Relaxed structures: ScPtPd2

In ScPtPd2, every Pd atom was replaced by Co, Cu, Ag or Au. Each began in the structure of ScPtPd2, and the atoms and the lattice relaxed within its symmetry.

ScPtPd2 (P4/mmm), relaxed in PBEsol (our DFT code):
{"group": "P4/mmm", "cell": {"a": 3.956, "c": 3.923}, "sites": [["Pd", "2e", 0, 0.5, 0.5], ["Pt", "1c", 0.5, 0.5, 0], ["Sc", "1a", 0, 0, 0]]}

ScPtPd2 (P4/mmm), relaxed in r2SCAN-L (VASP):
{"group": "P4/mmm", "cell": {"a": 4.004, "c": 3.999}, "sites": [["Pd", "2e", 0, 0.5, 0.5], ["Pt", "1c", 0.5, 0.5, 0], ["Sc", "1a", 0, 0, 0]]}

ScPtPd2 (P4/mmm), relaxed in HSE06 (our DFT code):
{"group": "P4/mmm", "cell": {"a": 3.983, "c": 3.962}, "sites": [["Pd", "2e", 0, 0.5, 0.5], ["Pt", "1c", 0.5, 0.5, 0], ["Sc", "1a", 0, 0, 0]]}

ScPtCo2 (P4/mmm), spin-polarized, relaxed in PBEsol (our DFT code) (doubtful: it relaxed to a cell whose proportions differ from the given one's by over 8%):
{"group": "P4/mmm", "cell": {"a": 3.761, "c": 3.807}, "sites": [["Co", "2e", 0, 0.5, 0.5], ["Pt", "1c", 0.5, 0.5, 0], ["Sc", "1a", 0, 0, 0]]}

ScPtCo2 (P4/mmm), spin-polarized, relaxed in r2SCAN-L (VASP):
{"group": "P4/mmm", "cell": {"a": 3.745, "c": 4.063}, "sites": [["Co", "2e", 0, 0.5, 0.5], ["Pt", "1c", 0.5, 0.5, 0], ["Sc", "1a", 0, 0, 0]]}

ScPtCo2 (P4/mmm), spin-polarized, relaxed in HSE06 (our DFT code):
{"group": "P4/mmm", "cell": {"a": 3.71, "c": 4.261}, "sites": [["Co", "2e", 0, 0.5, 0.5], ["Pt", "1c", 0.5, 0.5, 0], ["Sc", "1a", 0, 0, 0]]}

ScPtCu2 (P4/mmm), relaxed in PBEsol (our DFT code):
{"group": "P4/mmm", "cell": {"a": 3.817, "c": 3.932}, "sites": [["Cu", "2e", 0, 0.5, 0.5], ["Pt", "1c", 0.5, 0.5, 0], ["Sc", "1a", 0, 0, 0]]}

ScPtCu2 (P4/mmm), relaxed in r2SCAN-L (VASP):
{"group": "P4/mmm", "cell": {"a": 3.853, "c": 4.025}, "sites": [["Cu", "2e", 0, 0.5, 0.5], ["Pt", "1c", 0.5, 0.5, 0], ["Sc", "1a", 0, 0, 0]]}

ScPtCu2 (P4/mmm), relaxed in HSE06 (our DFT code):
{"group": "P4/mmm", "cell": {"a": 3.808, "c": 4.137}, "sites": [["Cu", "2e", 0, 0.5, 0.5], ["Pt", "1c", 0.5, 0.5, 0], ["Sc", "1a", 0, 0, 0]]}

ScPtAg2 (P4/mmm), relaxed in PBEsol (our DFT code):
{"group": "P4/mmm", "cell": {"a": 3.902, "c": 4.438}, "sites": [["Ag", "2e", 0, 0.5, 0.5], ["Pt", "1c", 0.5, 0.5, 0], ["Sc", "1a", 0, 0, 0]]}

ScPtAg2 (P4/mmm), relaxed in r2SCAN-L (VASP):
{"group": "P4/mmm", "cell": {"a": 3.929, "c": 4.603}, "sites": [["Ag", "2e", 0, 0.5, 0.5], ["Pt", "1c", 0.5, 0.5, 0], ["Sc", "1a", 0, 0, 0]]}

ScPtAg2 (P4/mmm), relaxed in HSE06 (our DFT code):
{"group": "P4/mmm", "cell": {"a": 3.918, "c": 4.593}, "sites": [["Ag", "2e", 0, 0.5, 0.5], ["Pt", "1c", 0.5, 0.5, 0], ["Sc", "1a", 0, 0, 0]]}

ScPtAu2 (P4/mmm), relaxed in PBEsol (our DFT code):
{"group": "P4/mmm", "cell": {"a": 4.077, "c": 4.048}, "sites": [["Au", "2e", 0, 0.5, 0.5], ["Pt", "1c", 0.5, 0.5, 0], ["Sc", "1a", 0, 0, 0]]}

ScPtAu2 (P4/mmm), relaxed in r2SCAN-L (VASP):
{"group": "P4/mmm", "cell": {"a": 4.106, "c": 4.183}, "sites": [["Au", "2e", 0, 0.5, 0.5], ["Pt", "1c", 0.5, 0.5, 0], ["Sc", "1a", 0, 0, 0]]}

ScPtAu2 (P4/mmm), relaxed in HSE06 (our DFT code):
{"group": "P4/mmm", "cell": {"a": 4.084, "c": 4.136}, "sites": [["Au", "2e", 0, 0.5, 0.5], ["Pt", "1c", 0.5, 0.5, 0], ["Sc", "1a", 0, 0, 0]]}

ScPtAu2 (P4/mmm), held on the lattice of ScPtPd2, relaxed in r2SCAN (our DFT code):
{"group": "P4/mmm", "cell": {"a": 3.984, "c": 3.959}, "sites": [["Au", "2e", 0, 0.5, 0.5], ["Pt", "1c", 0.5, 0.5, 0], ["Sc", "1a", 0, 0, 0]]}

ScPtAu2 (P4/mmm), held on the lattice of ScPtPd2, relaxed in PBEsol (our DFT code):
{"group": "P4/mmm", "cell": {"a": 3.956, "c": 3.923}, "sites": [["Au", "2e", 0, 0.5, 0.5], ["Pt", "1c", 0.5, 0.5, 0], ["Sc", "1a", 0, 0, 0]]}

ScPtAu2 (P4/mmm), held on the lattice of ScPtPd2, relaxed in r2SCAN-L (VASP):
{"group": "P4/mmm", "cell": {"a": 4.004, "c": 3.999}, "sites": [["Au", "2e", 0, 0.5, 0.5], ["Pt", "1c", 0.5, 0.5, 0], ["Sc", "1a", 0, 0, 0]]}

ScPtAu2 (P4/mmm), held on the lattice of ScPtPd2, relaxed in HSE06 (our DFT code):
{"group": "P4/mmm", "cell": {"a": 3.983, "c": 3.962}, "sites": [["Au", "2e", 0, 0.5, 0.5], ["Pt", "1c", 0.5, 0.5, 0], ["Sc", "1a", 0, 0, 0]]}
